Relaxed crystal structures

InAsSe3 (Cmc21), relaxed in rev-vdW-DF2:
{"group": "Cmc2_1", "cell": {"a": 3.889, "b": 19.256, "c": 6.645}, "sites": [["In", "4a", 0, 0.1586, 0], ["As", "4a", 0, 0.3511, -0.0002], ["Se", "4a", 0, 0.0772, 0.3453], ["Se", "4a", 0, 0.2504, 0.655], ["Se", "4a", 0, 0.4197, 0.3219]]}

InGaS3 (Cmc21), relaxed in rev-vdW-DF2:
{"group": "Cmc2_1", "cell": {"a": 3.792, "b": 19.23, "c": 6.198}, "sites": [["In", "4a", 0, 0.166, 0], ["Ga", "4a", 0, 0.3859, 0.9463], ["S", "4a", 0, 0.0633, 0.2938], ["S", "4a", 0, 0.2795, 0.7592], ["S", "4a", 0, 0.3992, 0.308]]}

MgSnS3 (Cmc21), relaxed in rev-vdW-DF2:
{"group": "Cmc2_1", "cell": {"a": 3.82, "b": 19.487, "c": 6.262}, "sites": [["Mg", "4a", 0, 0.174, 0], ["Sn", "4a", 0, 0.3843, 0.952], ["S", "4a", 0, 0.0588, 0.277], ["S", "4a", 0, 0.2774, 0.7497], ["S", "4a", 0, 0.3936, 0.3273]]}

Li2PtS2 (Cmc21), relaxed in rev-vdW-DF2:
{"group": "Cmc2_1", "cell": {"a": 3.534, "b": 9.132, "c": 10.081}, "sites": [["Li", "4a", 0, 0.4427, 0.141], ["Li", "4a", 0, 0.1682, 0.3655], ["Pt", "4a", 0, 0.1463, 0.0282], ["S", "4a", 0, 0.7404, 0.1584], ["S", "4a", 0, 0.5534, 0.8966]]}

Na2HgS2 (Cmce), relaxed in r2SCAN:
{"group": "Cmce", "cell": {"a": 5.703, "b": 5.759, "c": 15.449}, "sites": [["Na", "8f", 0, 0.0835, 0.3309], ["Hg", "4a", 0, 0, 0], ["S", "8f", 0, 0.0901, 0.1457]]}

GaSbS3 (Cmc21), relaxed in rev-vdW-DF2:
{"group": "Cmc2_1", "cell": {"a": 3.841, "b": 21.119, "c": 6.01}, "sites": [["Sb", "4a", 0, 0.1573, 0], ["Ga", "4a", 0, 0.3942, 0.9477], ["S", "4a", 0, 0.0624, 0.2704], ["S", "4a", 0, 0.2957, 0.7895], ["S", "4a", 0, 0.4177, 0.3114]]}

YAsS3 (Cmc21), relaxed in rev-vdW-DF2:
{"group": "Cmc2_1", "cell": {"a": 3.83, "b": 18.478, "c": 6.672}, "sites": [["Y", "4a", 0, 0.1641, 0], ["As", "4a", 0, 0.3569, 0.0102], ["S", "4a", 0, 0.0814, 0.3513], ["S", "4a", 0, 0.2507, 0.6685], ["S", "4a", 0, 0.4164, 0.3158]]}

MgSiSe3 (Cmc21), relaxed in rev-vdW-DF2:
{"group": "Cmc2_1", "cell": {"a": 3.741, "b": 20.383, "c": 6.29}, "sites": [["Mg", "4a", 0, 0.1709, 0], ["Si", "4a", 0, 0.3827, 0.943], ["Se", "4a", 0, 0.06, 0.2941], ["Se", "4a", 0, 0.2829, 0.7728], ["Se", "4a", 0, 0.3961, 0.2965]]}

AlAsS3 (Cmc21), relaxed in rev-vdW-DF2:
{"group": "Cmc2_1", "cell": {"a": 3.696, "b": 19.365, "c": 6.04}, "sites": [["As", "4a", 0, 0.1618, 0], ["Al", "4a", 0, 0.3812, 0.9341], ["S", "4a", 0, 0.0667, 0.2735], ["S", "4a", 0, 0.2801, 0.7469], ["S", "4a", 0, 0.4034, 0.2967]]}

MgSiSeS2 (Cmc21), relaxed in rev-vdW-DF2:
{"group": "Cmc2_1", "cell": {"a": 3.645, "b": 19.766, "c": 6.031}, "sites": [["Mg", "4a", 0, 0.1753, 0], ["Si", "4a", 0, 0.3811, 0.9499], ["Se", "4a", 0, 0.0583, 0.299], ["S", "4a", 0, 0.2856, 0.7792], ["S", "4a", 0, 0.3867, 0.2955]]}
